Relaxed point defects in Sr2Zr7O16 (R-3)

Each is one defect in a periodic cell, named by the atoms that it adds and removes. Nearby atoms may have rearranged, and its site needn't be the most stable one. Unless it was free, the lattice is the bulk crystal's, which may come from another functional.

One interstitial Br atom (BrO48Sr6Zr21, charge -1), loosely relaxed in r2SCAN:
76
Lattice="-3.2086 -1.8525 -8.9444 9.6257 -5.5574 0 0 -11.1148 0" pbc="T T T"
Sr -3.073 -5.477 -8.8
O 4.174 -14.489 -7.93
Br 1.539 -12.637 -7.883
O 4.3 -11.461 -7.878
O 0.958 -5.826 -7.852
O -2.289 -11.384 -7.815
O 0.853 -8.976 -7.833
O -1.712 -7.336 -7.825
O 4.622 -7.302 -7.841
O -2.375 -3.327 -7.783
O 0.018 -3.574 -6.767
O 3.238 -9.272 -6.47
O 6.444 -14.756 -6.413
O 3.189 -5.475 -6.376
O 6.493 -11.041 -6.272
O -0.027 -11.124 -6.21
Zr 4.402 -14.974 -5.913
Zr 7.31 -12.912 -5.864
Zr 4.445 -10.889 -5.895
Zr 1.212 -9.472 -5.865
Zr 4.037 -7.355 -5.886
Zr 1.171 -5.133 -5.918
Zr -2.025 -10.856 -5.836
Zr -1.891 -3.845 -5.837
Zr 0.675 -12.987 -5.515
O 2.331 -14.348 -5.351
O -0.746 -5.844 -5.389
O 5.049 -12.984 -5.331
O -0.931 -8.901 -5.296
O 5.451 -8.898 -5.298
O 1.901 -7.488 -5.316
O 5.559 -5.744 -5.327
O 2.371 -11.313 -5.239
O -1.518 -1.854 -5.235
O 0.038 -3.655 -4.457
O 7.78 -16.505 -3.686
O 4.234 -15.084 -3.731
O 7.298 -12.692 -3.715
O 4.617 -11 -3.702
O 1.025 -9.527 -3.682
O 4.102 -7.117 -3.702
O 1.564 -5.469 -3.69
O 7.365 -9.64 -3.612
O 0.808 -12.55 -3.496
Zr 5.24 -13.142 -3.173
Zr 5.288 -9.008 -3.158
Zr 2.061 -7.558 -3.168
Zr -0.637 -5.42 -3.228
Zr 8.46 -14.538 -3.112
Zr 2.425 -11.047 -3.096
Zr 5.628 -5.52 -3.125
Zr 1.981 -3.484 -3.117
Zr 8.477 -7.718 -3.01
O 3.219 -12.942 -2.679
O 0.058 -7.34 -2.741
O 6.467 -7.372 -2.642
O 6.429 -14.758 -2.544
O 3.268 -9.2 -2.535
O 0.07 -3.668 -2.176
O 5.79 -9.554 -1.26
O 8.816 -15.028 -1.157
O 5.589 -12.558 -1.229
O 8.519 -11.195 -1.214
O 2.308 -6.977 -1.196
O 5.052 -5.582 -1.15
O 2.472 -3.985 -1.196
O 1.8 -11.084 -1.136
O 8.69 -7.016 -1.107
Zr 6.806 -11.109 -0.341
Sr 3.183 -12.983 -0.182
Sr 2.991 -9.041 -0.117
Sr 6.438 -14.777 -0.035
Zr 0.002 -11.076 0.001
Sr 0.091 -7.382 -0.002
Sr 6.438 -7.419 -0.024
Zr 3.279 -5.498 -0.016

One interstitial Br atom (BrO48Sr6Zr21, charge +1), loosely relaxed in r2SCAN:
76
Lattice="-3.2086 -1.8525 -8.9444 9.6257 -5.5574 0 0 -11.1148 0" pbc="T T T"
Sr -3.138 -9.284 -8.934
Sr 3.21 -9.223 -8.942
Zr 6.407 -7.397 -8.92
O 4.088 -14.52 -7.953
O 0.844 -13.02 -7.839
O -2.292 -11.429 -7.784
O 4.315 -11.253 -7.795
O 0.84 -8.94 -7.784
O -1.773 -7.363 -7.811
O 4.619 -7.376 -7.816
O 0.907 -5.866 -7.842
O -2.366 -3.402 -7.796
Br 2.456 -11.97 -7.577
O 6.4 -14.798 -6.404
O 3.222 -9.232 -6.392
O 3.21 -5.528 -6.411
O 6.437 -11.107 -6.301
O -0.056 -3.753 -6.305
O 0.008 -11.103 -6.247
Zr 4.371 -15.001 -5.938
Zr 7.275 -12.953 -5.868
Zr 4.031 -7.366 -5.866
Zr 1.211 -5.368 -5.901
Zr -2.052 -3.914 -5.853
Zr -2.02 -10.886 -5.833
Zr 1.194 -9.453 -5.811
Zr 0.661 -13.012 -5.732
Zr 4.468 -10.812 -5.738
O 2.208 -14.459 -5.335
O 4.982 -13.011 -5.328
O -0.987 -8.941 -5.256
O 5.448 -8.926 -5.261
O 1.834 -7.455 -5.288
O -0.811 -5.882 -5.305
O 5.564 -5.788 -5.303
O -1.434 -1.919 -5.254
O 2.402 -11.168 -5.076
O 4.165 -4.009 -3.753
O 7.811 -16.608 -3.659
O 7.424 -9.583 -3.681
O 4.049 -7.147 -3.685
O 1.412 -5.468 -3.712
O 0.818 -12.711 -3.642
O 7.241 -12.697 -3.639
O 4.677 -11.044 -3.63
O 0.979 -9.519 -3.611
Zr 5.179 -13.231 -3.204
Zr -0.731 -5.563 -3.208
Zr 8.451 -14.599 -3.074
Zr 5.266 -9.03 -3.105
Zr 2.028 -7.606 -3.09
Zr 5.571 -5.571 -3.122
Zr 2.034 -3.482 -3.112
Zr 2.39 -11.081 -3.028
Zr 8.42 -7.605 -3.038
O 6.4 -14.835 -2.618
O 3.205 -12.958 -2.61
O 0.016 -7.397 -2.632
O 6.408 -7.398 -2.573
O 0.02 -3.699 -2.579
O 3.257 -9.243 -2.508
O 5.741 -9.699 -1.281
O 5.451 -12.802 -1.188
O 8.436 -11.174 -1.183
O 4.972 -5.587 -1.163
O 2.346 -4.025 -1.181
O 8.745 -15.095 -1.12
O 1.738 -11.129 -1.1
O 2.287 -7.069 -1.145
O 8.705 -7.085 -1.111
Zr 6.628 -11.393 -0.52
Sr 3.104 -9.202 -0.005
Zr 3.217 -5.564 -0.007
Sr 6.398 -3.777 -0.042
Sr 0.058 -3.69 -0.022
Sr 3.119 -1.923 -0.032

One interstitial Br atom (BrO48Sr6Zr21, charge +3), loosely relaxed in r2SCAN:
76
Lattice="-3.2086 -1.8525 -8.9444 9.6257 -5.5574 0 0 -11.1148 0" pbc="T T T"
Sr 6.415 -14.77 -8.898
Sr 0.01 -11.077 -8.943
O 1.424 -12.918 -7.856
O 4.104 -11.389 -7.876
O 4.052 -14.486 -7.839
O 0.865 -8.93 -7.811
O -1.788 -7.377 -7.818
O 4.477 -7.37 -7.777
O 0.889 -5.868 -7.808
O -2.279 -3.485 -7.781
O -2.239 -11.336 -7.747
Zr 6.37 -7.405 -7.265
O 6.411 -11.129 -6.399
O 6.403 -14.789 -6.327
O 0.01 -11.081 -6.328
O 3.178 -9.245 -6.319
O 3.172 -5.526 -6.345
O 0.011 -3.694 -6.349
Zr 4.4 -10.915 -5.955
Zr 4.346 -14.975 -5.902
Zr 0.884 -12.94 -5.92
Zr 7.226 -12.936 -5.881
Zr 1.163 -9.432 -5.872
Zr 1.183 -5.341 -5.853
Zr -1.923 -10.742 -5.756
Zr -1.946 -4.101 -5.8
Zr 3.832 -7.361 -5.743
O 5.556 -8.775 -5.556
O 5.641 -5.964 -5.501
O -1.555 -1.91 -5.447
O 2.251 -14.468 -5.292
O 4.991 -13 -5.309
O 2.379 -11.383 -5.335
O -0.953 -8.875 -5.265
O -0.839 -5.841 -5.27
O 1.75 -7.448 -5.242
O 4.607 -10.963 -3.771
O 7.806 -16.563 -3.673
O 0.787 -12.697 -3.732
O 7.254 -12.703 -3.68
O 0.967 -9.562 -3.662
O 7.361 -9.582 -3.72
O 4.037 -7.152 -3.666
O 1.377 -5.465 -3.65
O 4.201 -4.04 -3.73
Zr 2.447 -11.1 -3.251
Zr 8.372 -7.642 -3.269
Zr 8.399 -14.491 -3.14
Zr 5.216 -13.165 -3.125
Zr 5.229 -9.042 -3.08
Zr -0.816 -5.556 -3.061
Zr 5.553 -5.549 -3.082
Zr 2.004 -3.474 -3.11
Zr 1.984 -7.608 -3.031
O 3.204 -12.932 -2.662
O 6.427 -7.396 -2.65
O 6.41 -14.799 -2.569
O 3.205 -9.264 -2.562
O -0.017 -7.394 -2.551
O -0.041 -3.662 -2.604
O 5.489 -12.6 -1.186
O 1.873 -11.155 -1.164
O 5.541 -9.519 -1.183
O 8.642 -7.161 -1.187
O 4.979 -5.572 -1.174
O 2.341 -3.979 -1.167
O 8.667 -14.971 -1.094
Br -0.008 -11.1 -1.14
O 8.204 -11.112 -1.142
O 2.283 -7.083 -1.115
Zr 6.409 -11.101 -0.055
Sr 3.225 -12.977 -0.004
Sr 6.365 -7.384 0.001
Zr 3.187 -5.528 -0.002
Sr 0.012 -3.709 -0.042
Sr 6.36 -3.674 -0.002

One interstitial Br atom (BrO48Sr6Zr21, atomic moments summing to 0.9 μB), loosely relaxed in r2SCAN:
76
Lattice="-3.2086 -1.8525 -8.9444 9.6257 -5.5574 0 0 -11.1148 0" pbc="T T T"
Sr -3.091 -5.486 -8.862
O 4.189 -14.478 -7.935
Br 1.512 -12.737 -7.878
O 4.273 -11.451 -7.885
O -2.289 -11.394 -7.813
O 0.858 -8.957 -7.83
O -1.717 -7.329 -7.832
O 4.633 -7.321 -7.842
O 0.951 -5.808 -7.85
O -2.343 -3.346 -7.796
O 0.011 -3.587 -6.605
O 6.45 -14.758 -6.425
O 3.234 -9.265 -6.436
O 3.215 -5.481 -6.396
O 6.474 -11.05 -6.314
O -0.017 -11.108 -6.238
Zr 4.411 -14.962 -5.931
Zr 7.306 -12.915 -5.879
Zr 4.435 -10.899 -5.903
Zr 1.208 -9.457 -5.865
Zr 4.048 -7.354 -5.891
Zr 1.214 -5.217 -5.908
Zr -2.026 -10.858 -5.846
Zr -1.97 -3.843 -5.834
Zr 0.708 -12.924 -5.494
O -0.759 -5.842 -5.39
O 2.336 -14.36 -5.346
O 5.059 -12.987 -5.323
O -0.942 -8.909 -5.286
O 5.471 -8.896 -5.31
O 1.877 -7.452 -5.335
O 5.565 -5.733 -5.314
O 2.366 -11.328 -5.24
O -1.508 -1.841 -5.241
O 0.044 -3.644 -4.435
O 7.803 -16.539 -3.665
O 4.215 -15.087 -3.718
O 7.312 -12.663 -3.708
O 4.613 -10.995 -3.713
O 1.038 -9.517 -3.69
O 4.095 -7.13 -3.715
O 1.552 -5.482 -3.689
O 7.355 -9.621 -3.616
O 0.817 -12.54 -3.49
Zr 5.254 -13.122 -3.16
Zr 2.065 -7.56 -3.159
Zr -0.68 -5.485 -3.249
Zr 8.47 -14.549 -3.112
Zr 2.429 -11.045 -3.079
Zr 5.279 -9.017 -3.144
Zr 5.616 -5.513 -3.122
Zr 2.07 -3.495 -3.133
Zr 8.422 -7.633 -3.026
O 0.056 -7.355 -2.709
O 6.438 -14.757 -2.582
O 3.238 -12.935 -2.643
O 6.436 -7.362 -2.618
O 3.266 -9.202 -2.524
O 0.069 -3.663 -2.337
O 8.814 -15.051 -1.16
O 5.621 -12.557 -1.232
O 8.544 -11.142 -1.211
O 5.767 -9.549 -1.245
O 2.319 -6.975 -1.198
O 5.041 -5.552 -1.151
O 2.432 -3.984 -1.192
O 1.803 -11.087 -1.127
O 8.698 -7.049 -1.106
Zr 6.817 -11.092 -0.341
Sr 3.009 -9.039 -0.105
Sr 3.152 -1.894 -0.137
Sr 6.449 -14.768 -0.046
Zr 0.008 -11.074 -0.002
Sr 0.097 -7.384 -0.013
Sr 6.43 -7.409 -0.01
Zr 3.271 -5.506 -0.018

One interstitial Br atom (BrO48Sr6Zr21, charge +2, atomic moments summing to 0.9 μB), loosely relaxed in r2SCAN:
76
Lattice="-3.2086 -1.8525 -8.9444 9.6257 -5.5574 0 0 -11.1148 0" pbc="T T T"
Sr -3.13 -9.29 -8.942
Sr 3.213 -9.164 -8.937
Zr 6.399 -7.4 -8.911
O 4.077 -14.508 -7.936
O 0.971 -12.982 -7.856
O -2.292 -11.437 -7.787
O 4.302 -11.204 -7.821
O 0.843 -8.935 -7.795
O -1.774 -7.368 -7.817
O 4.625 -7.381 -7.803
O 0.908 -5.865 -7.843
O -2.362 -3.395 -7.792
Br 2.492 -11.866 -7.565
O 6.394 -14.802 -6.406
O 3.213 -5.526 -6.408
O -0.048 -3.723 -6.363
O 0.004 -11.115 -6.264
O 6.433 -11.101 -6.332
O 3.226 -9.249 -6.337
Zr 4.373 -15.01 -5.919
Zr 7.274 -12.959 -5.878
Zr 4.031 -7.362 -5.85
Zr 1.208 -5.355 -5.909
Zr -2.041 -3.912 -5.853
Zr -2.029 -10.886 -5.839
Zr 1.17 -9.433 -5.843
Zr 0.643 -13.01 -5.699
Zr 4.514 -10.804 -5.704
O 2.197 -14.46 -5.33
O 4.992 -13.002 -5.331
O -0.986 -8.944 -5.271
O 1.825 -7.449 -5.3
O -0.825 -5.838 -5.314
O 5.561 -5.791 -5.298
O 2.401 -11.293 -5.164
O 5.461 -8.924 -5.23
O -1.434 -1.934 -5.235
O 4.168 -4.013 -3.752
O 7.801 -16.618 -3.661
O 7.246 -12.708 -3.658
O 0.996 -9.555 -3.657
O 4.058 -7.161 -3.676
O 1.413 -5.478 -3.713
O 0.811 -12.701 -3.638
O 4.666 -11.038 -3.624
O 7.394 -9.6 -3.645
Zr 5.184 -13.237 -3.208
Zr -0.737 -5.575 -3.212
Zr 8.443 -14.613 -3.082
Zr 5.259 -9.025 -3.077
Zr 2.026 -7.609 -3.1
Zr 5.575 -5.574 -3.117
Zr 2.035 -3.495 -3.11
Zr 2.363 -11.096 -3.024
Zr 8.407 -7.616 -3.024
O 6.401 -14.836 -2.615
O 3.206 -12.961 -2.627
O 0.017 -7.417 -2.644
O 0.016 -3.707 -2.594
O 3.247 -9.256 -2.517
O 6.402 -7.409 -2.539
O 5.457 -12.805 -1.194
O 8.408 -11.186 -1.188
O 5.675 -9.69 -1.162
O 2.289 -7.065 -1.158
O 4.969 -5.573 -1.165
O 2.344 -4.01 -1.175
O 8.75 -15.107 -1.13
O 1.753 -11.135 -1.116
O 8.711 -7.088 -1.107
Zr 6.627 -11.427 -0.481
Sr 3.09 -9.192 -0.021
Zr 3.21 -5.551 -0.019
Sr 6.397 -3.781 -0.038
Sr 0.071 -3.685 -0.032
Sr 3.136 -1.908 -0.029
